Relaxed crystal structures

Er2UPt9 (P4/mmm), relaxed in r2SCAN:
{"group": "P4/mmm", "cell": {"a": 4.095, "c": 12.261}, "sites": [["Er", "2g", 0, 0, 0.3371], ["U", "1a", 0, 0, 0], ["Pt", "1c", 0.5, 0.5, 0], ["Pt", "2e", 0, 0.5, 0.5], ["Pt", "2h", 0.5, 0.5, 0.3342], ["Pt", "4i", 0, 0.5, 0.167]]}

Er4Rh3Pt9 (Pm-3m), relaxed in r2SCAN:
{"group": "Pm-3m", "cell": {"a": 8.094}, "sites": [["Er", "8g", 0.2474, 0.2474, 0.2474], ["Rh", "6e", 0.2463, 0, 0], ["Pt", "12h", 0.2483, 0.5, 0], ["Pt", "6f", 0.2493, 0.5, 0.5]]}

ErRh3C (Pm-3m), relaxed in r2SCAN:
{"group": "Pm-3m", "cell": {"a": 4.128}, "sites": [["Er", "1a", 0, 0, 0], ["Rh", "3c", 0, 0.5, 0.5], ["C", "1b", 0.5, 0.5, 0.5]]}

Er4Ir3Pt9 (Pm-3m), relaxed in r2SCAN:
{"group": "Pm-3m", "cell": {"a": 8.098}, "sites": [["Er", "8g", 0.249, 0.249, 0.249], ["Ir", "6e", 0.2437, 0, 0], ["Pt", "12h", 0.2479, 0.5, 0], ["Pt", "6f", 0.2489, 0.5, 0.5]]}

ErPt5Al2 (I4/mmm), relaxed in r2SCAN:
{"group": "I4/mmm", "cell": {"a": 4.077, "c": 15.011}, "sites": [["Er", "2a", 0, 0, 0], ["Pt", "2b", 0, 0, 0.5], ["Pt", "8g", 0, 0.5, 0.1429], ["Al", "4e", 0, 0, 0.2523]]}

Er16Ru3Rh3Pt42 (R3m), relaxed in r2SCAN:
{"group": "R3m", "cell": {"a": 11.479, "c": 28.131}, "sites": [["Er", "3a", 0, 0, 0.125], ["Er", "3a", 0, 0, 0.8741], ["Er", "3a", 0, 0, 0.6218], ["Er", "3a", 0, 0, 0.3721], ["Er", "9b", 0.8321, 0.1679, 0.0385], ["Er", "9b", 0.1653, 0.8347, 0.9554], ["Er", "9b", 0.8335, 0.1665, 0.5384], ["Er", "9b", 0.1664, 0.8336, 0.4553], ["Ru", "9b", 0.0761, 0.9239, 0.0384], ["Rh", "9b", 0.9177, 0.0823, 0.958], ["Pt", "9b", 0.0837, 0.9163, 0.5387], ["Pt", "9b", 0.916, 0.084, 0.4549], ["Pt", "9b", 0.0835, 0.9165, 0.289], ["Pt", "9b", 0.9159, 0.0841, 0.206], ["Pt", "9b", 0.0832, 0.9168, 0.7892], ["Pt", "9b", 0.9164, 0.0836, 0.7055], ["Pt", "18c", -0.0009, 0.7521, 0.1208], ["Pt", "18c", 0.6677, 0.0827, 0.9555], ["Pt", "18c", 0.3302, 0.9174, 0.0381], ["Pt", "18c", -0.0002, 0.2484, 0.8726]]}

Er20Ru5RhPt54 (I4), relaxed in r2SCAN:
{"group": "I4", "cell": {"a": 12.821, "c": 16.299}, "sites": [["Er", "8c", 0.1998, 0.0993, 0.125], ["Er", "8c", 0.1994, 0.0991, 0.8723], ["Er", "8c", 0.2996, 0.3993, 0.1229], ["Er", "8c", 0.2997, 0.3995, 0.8746], ["Er", "4b", 0, 0.5, 0.123], ["Er", "4b", 0, 0.5, 0.8744], ["Ru", "2a", 0, 0, 0.1263], ["Ru", "8c", 0.1342, 0.9548, -0.0003], ["Rh", "2a", 0, 0, 0.8723], ["Pt", "2a", 0, 0, 0.3739], ["Pt", "2a", 0, 0, 0.6237], ["Pt", "8c", 0.2959, 0.9005, 0.1224], ["Pt", "8c", 0.2962, 0.9004, 0.8752], ["Pt", "8c", 0.3998, 0.1989, 0.1232], ["Pt", "8c", 0.3994, 0.1989, 0.8744], ["Pt", "8c", 0.3464, 0.0489, -0.0013], ["Pt", "8c", 0.2476, 0.2461, -0.0014], ["Pt", "8c", 0.448, 0.8506, -0.0013], ["Pt", "8c", 0.4508, 0.3489, -0.0012], ["Pt", "8c", 0.1496, 0.95, 0.2485], ["Pt", "8c", 0.3502, 0.0496, 0.2489], ["Pt", "8c", 0.25, 0.2499, 0.2489], ["Pt", "8c", 0.4502, 0.8503, 0.2486], ["Pt", "8c", 0.45, 0.3502, 0.2485]]}
